Relaxed point defects in RhBi2 (P-1)

Each is one defect in a periodic cell, named by the atoms that it adds and removes. Nearby atoms may have rearranged, and its site needn't be the most stable one. Unless it was free, the lattice is the bulk crystal's, which may come from another functional.

One Rh vacancy (Bi32Rh15), relaxed in r2SCAN+rVV10:
47
Lattice="-8.0792 -2.2404 6.5547 -8.7247 6.7849 -0.0438 -10.3898 -4.5528 -6.6905" pbc="T T T"
Rh -19.21 2.098 -5.315
Bi -21.426 1.508 -3.659
Bi -14.617 1.525 -3.627
Bi -13.549 -1.854 -3.455
Bi -6.782 -1.806 -3.427
Bi -17.18 -2.722 -3.346
Bi -10.39 -2.702 -3.278
Bi -11.318 0.516 -3.283
Bi -18.096 0.723 -3.195
Rh -19.234 -3.593 -1.539
Rh -12.433 -3.572 -1.52
Rh -20.33 0.217 -1.55
Rh -13.512 0.208 -1.52
Rh -6.74 0.229 -1.466
Rh -14.379 3.229 -1.529
Bi -21.404 -2.167 -0.422
Bi -14.672 -2.17 -0.429
Bi -7.873 -2.152 -0.36
Bi -9.81 4.656 -0.357
Bi -25.137 -1.252 -0.237
Bi -18.368 -1.287 -0.185
Bi -11.528 -1.261 -0.095
Bi -4.737 -1.253 -0.109
Bi -22.461 1.247 -0.082
Bi -15.651 1.24 -0.061
Bi -2.075 1.242 -0.02
Bi -8.866 1.275 -0.005
Bi -17.359 -4.65 0.143
Bi -19.285 2.15 0.178
Bi -12.497 2.142 0.203
Bi -5.732 2.171 0.267
Rh -12.791 -3.253 1.35
Rh -20.451 -0.213 1.281
Rh -13.666 -0.225 1.324
Rh -14.719 3.542 1.338
Rh -6.861 -0.203 1.376
Rh -7.939 3.578 1.398
Bi -15.913 -0.712 2.976
Bi -9.105 -0.715 3.009
Bi -16.795 2.748 3.111
Bi -10.011 2.72 3.188
Bi -20.388 1.778 3.257
Bi -13.599 1.804 3.291
Bi -12.569 -1.537 3.437
Bi -5.752 -1.524 3.467
Rh -8.006 -1.999 5.127
Rh -15.684 1.004 5.069

One Bi vacancy (Bi31Rh16), relaxed in r2SCAN+rVV10:
47
Lattice="-8.0792 -2.2404 6.5547 -8.7247 6.7849 -0.0438 -10.3898 -4.5528 -6.6905" pbc="T T T"
Rh -19.268 1.967 -5.406
Bi -21.377 1.586 -3.656
Bi -14.61 1.438 -3.608
Bi -17.183 -2.708 -3.351
Bi -13.405 -1.863 -3.434
Bi -6.781 -1.813 -3.411
Bi -11.257 0.609 -3.184
Bi -18.163 0.861 -3.217
Rh -19.248 -3.541 -1.595
Rh -20.358 0.22 -1.533
Rh -13.547 0.183 -1.485
Rh -6.734 0.228 -1.455
Rh -14.413 3.198 -1.529
Rh -12.538 -3.638 -1.439
Bi -21.491 -2.151 -0.507
Bi -14.675 -2.191 -0.357
Bi -9.804 4.628 -0.42
Bi -7.867 -2.152 -0.348
Bi -18.33 -1.257 -0.223
Bi -11.539 -1.343 -0.22
Bi -25.132 -1.238 -0.242
Bi -4.732 -1.28 -0.13
Bi -22.481 1.227 0.019
Bi -15.644 1.242 -0.006
Bi -8.843 1.284 0.03
Bi -2.093 1.265 0.005
Bi -19.329 2.129 0.211
Bi -12.505 2.116 0.21
Bi -17.499 -4.659 0.35
Bi -5.711 2.176 0.278
Rh -19.675 -3.222 1.21
Rh -20.463 -0.27 1.302
Rh -13.619 -0.241 1.346
Rh -14.693 3.557 1.349
Rh -12.776 -3.255 1.419
Rh -6.825 -0.204 1.369
Rh -7.92 3.6 1.402
Bi -15.883 -0.717 2.982
Bi -9.072 -0.691 3.003
Bi -16.765 2.759 3.104
Bi -9.97 2.804 3.147
Bi -20.4 1.733 3.275
Bi -13.58 1.81 3.292
Bi -12.555 -1.526 3.47
Bi -5.747 -1.498 3.481
Rh -7.995 -1.991 5.114
Rh -15.665 1.009 5.071
